Relaxed crystal structures

Y3N (P63/mcm), relaxed in r2SCAN:
{"group": "P6_3/mcm", "cell": {"a": 6.209, "c": 5.994}, "sites": [["Y", "6g", 0.3047, 0, 0.25], ["N", "2b", 0, 0, 0]]}

Y3N (P-3m1), relaxed in r2SCAN:
{"group": "P-3m1", "cell": {"a": 3.516, "c": 8.972}, "sites": [["N", "1a", 0, 0, 0], ["Y", "2d", "1/3", "2/3", 0.1492], ["Y", "1b", 0, 0, 0.5]]}

Y3N (C2/m), relaxed in r2SCAN:
{"group": "C2/m", "cell": {"a": 6.231, "b": 10.734, "c": 6.297, "beta": 110.07}, "sites": [["N", "4g", 0, 0.1663, 0], ["Y", "4i", 0.2246, 0, 0.2334], ["Y", "8j", 0.2541, 0.3243, 0.2264]]}

Y3N (P-3m1), relaxed in r2SCAN:
{"group": "P-3m1", "cell": {"a": 3.534, "c": 104.758}, "sites": [["Y", "1a", 0, 0, 0], ["Y", "2d", "1/3", "2/3", 0.0267], ["Y", "2d", "2/3", "1/3", 0.0533], ["Y", "2c", 0, 0, 0.0799], ["Y", "2d", "1/3", "2/3", 0.1064], ["Y", "2d", "2/3", "1/3", 0.1328], ["Y", "2c", 0, 0, 0.1593], ["Y", "2d", "1/3", "2/3", 0.1898], ["Y", "2c", 0, 0, 0.2176], ["Y", "2d", "1/3", "2/3", 0.2457], ["Y", "2c", 0, 0, 0.2742], ["Y", "2d", "1/3", "2/3", 0.3025], ["Y", "2c", 0, 0, 0.3307], ["Y", "2d", "1/3", "2/3", 0.359], ["Y", "2c", 0, 0, 0.3871], ["Y", "2d", "1/3", "2/3", 0.4152], ["Y", "2c", 0, 0, 0.4437], ["Y", "2d", "1/3", "2/3", 0.4719], ["Y", "1b", 0, 0, 0.5], ["N", "2d", "2/3", "1/3", 0.0134], ["N", "2c", 0, 0, 0.0401], ["N", "2d", "1/3", "2/3", 0.0669], ["N", "2d", "2/3", "1/3", 0.0937], ["N", "2c", 0, 0, 0.1207], ["N", "2d", "1/3", "2/3", 0.1479]]}

Y3N (I4/mmm), relaxed in r2SCAN:
{"group": "I4/mmm", "cell": {"a": 3.521, "c": 76.158}, "sites": [["Y", "2a", 0, 0, 0], ["Y", "4e", 0, 0, 0.4687], ["Y", "4e", 0, 0, 0.0624], ["Y", "4e", 0, 0, 0.4044], ["Y", "4e", 0, 0, 0.1294], ["Y", "4e", 0, 0, 0.3364], ["Y", "4e", 0, 0, 0.1982], ["Y", "4e", 0, 0, 0.2671], ["N", "2b", 0, 0, 0.5], ["N", "4e", 0, 0, 0.0322], ["N", "4e", 0, 0, 0.4353]]}

Y3N (P6322), relaxed in r2SCAN:
{"group": "P6_322", "cell": {"a": 6.153, "c": 5.804}, "sites": [["Y", "6g", 0.3561, 0, 0], ["N", "2c", "1/3", "2/3", 0.25]]}

Y3N (P63/mmc), relaxed in r2SCAN:
{"group": "P6_3/mmc", "cell": {"a": 3.522, "c": 17.917}, "sites": [["N", "2a", 0, 0, 0], ["Y", "4f", "1/3", "2/3", 0.0751], ["Y", "2d", "1/3", "2/3", 0.75]]}

Y3N (R-3), relaxed in r2SCAN:
{"group": "R-3", "cell": {"a": 6.198, "c": 17.614}, "sites": [["N", "6c", 0, 0, 0.3319], ["Y", "18f", 0.3508, -0.0016, 0.0775]]}

Y3N (P3m1), relaxed in r2SCAN:
{"group": "P3m1", "cell": {"a": 3.533, "c": 26.38}, "sites": [["Y", "1a", 0, 0, 0], ["Y", "1b", "1/3", "2/3", 0.1037], ["Y", "1c", "2/3", "1/3", 0.2069], ["Y", "1a", 0, 0, 0.311], ["Y", "1b", "1/3", "2/3", 0.4316], ["Y", "1a", 0, 0, 0.5423], ["Y", "1b", "1/3", "2/3", 0.6563], ["Y", "1a", 0, 0, 0.7676], ["Y", "1b", "1/3", "2/3", 0.8791], ["N", "1c", "2/3", "1/3", 0.0476], ["N", "1a", 0, 0, 0.156], ["N", "1b", "1/3", "2/3", 0.2648]]}

Y3N (P3m1), relaxed in r2SCAN:
{"group": "P3m1", "cell": {"a": 3.533, "c": 78.876}, "sites": [["Y", "1a", 0, 0, 0], ["Y", "1b", "1/3", "2/3", 0.0352], ["Y", "1c", "2/3", "1/3", 0.0704], ["Y", "1a", 0, 0, 0.1057], ["Y", "1b", "1/3", "2/3", 0.141], ["Y", "1c", "2/3", "1/3", 0.1764], ["Y", "1a", 0, 0, 0.2116], ["Y", "1b", "1/3", "2/3", 0.2468], ["Y", "1c", "2/3", "1/3", 0.2818], ["Y", "1a", 0, 0, 0.3169], ["Y", "1b", "1/3", "2/3", 0.3574], ["Y", "1a", 0, 0, 0.3945], ["Y", "1b", "1/3", "2/3", 0.4324], ["Y", "1a", 0, 0, 0.4699], ["Y", "1b", "1/3", "2/3", 0.5076], ["Y", "1a", 0, 0, 0.5453], ["Y", "1b", "1/3", "2/3", 0.583], ["Y", "1a", 0, 0, 0.6207], ["Y", "1b", "1/3", "2/3", 0.6584], ["Y", "1a", 0, 0, 0.6962], ["Y", "1b", "1/3", "2/3", 0.7339], ["Y", "1a", 0, 0, 0.7716], ["Y", "1b", "1/3", "2/3", 0.8093], ["Y", "1a", 0, 0, 0.847], ["Y", "1b", "1/3", "2/3", 0.8845], ["Y", "1a", 0, 0, 0.9225], ["Y", "1b", "1/3", "2/3", 0.9596], ["N", "1c", "2/3", "1/3", 0.0159], ["N", "1a", 0, 0, 0.0518], ["N", "1b", "1/3", "2/3", 0.0874], ["N", "1c", "2/3", "1/3", 0.123], ["N", "1a", 0, 0, 0.1586], ["N", "1b", "1/3", "2/3", 0.1942], ["N", "1c", "2/3", "1/3", 0.2298], ["N", "1a", 0, 0, 0.2657], ["N", "1b", "1/3", "2/3", 0.3018]]}

Y3N (P-3m1), relaxed in r2SCAN:
{"group": "P-3m1", "cell": {"a": 3.53, "c": 52.551}, "sites": [["Y", "1a", 0, 0, 0], ["Y", "1b", 0, 0, 0.5], ["Y", "2c", 0, 0, 0.1123], ["Y", "2c", 0, 0, 0.2254], ["Y", "2c", 0, 0, 0.3419], ["Y", "2d", "1/3", "2/3", 0.056], ["Y", "2d", "1/3", "2/3", 0.1691], ["Y", "2d", "1/3", "2/3", 0.2814], ["Y", "2d", "1/3", "2/3", 0.3946], ["Y", "2d", "1/3", "2/3", 0.5527], ["N", "2c", 0, 0, 0.4194], ["N", "2d", "1/3", "2/3", 0.4732], ["N", "2d", "1/3", "2/3", 0.6345]]}
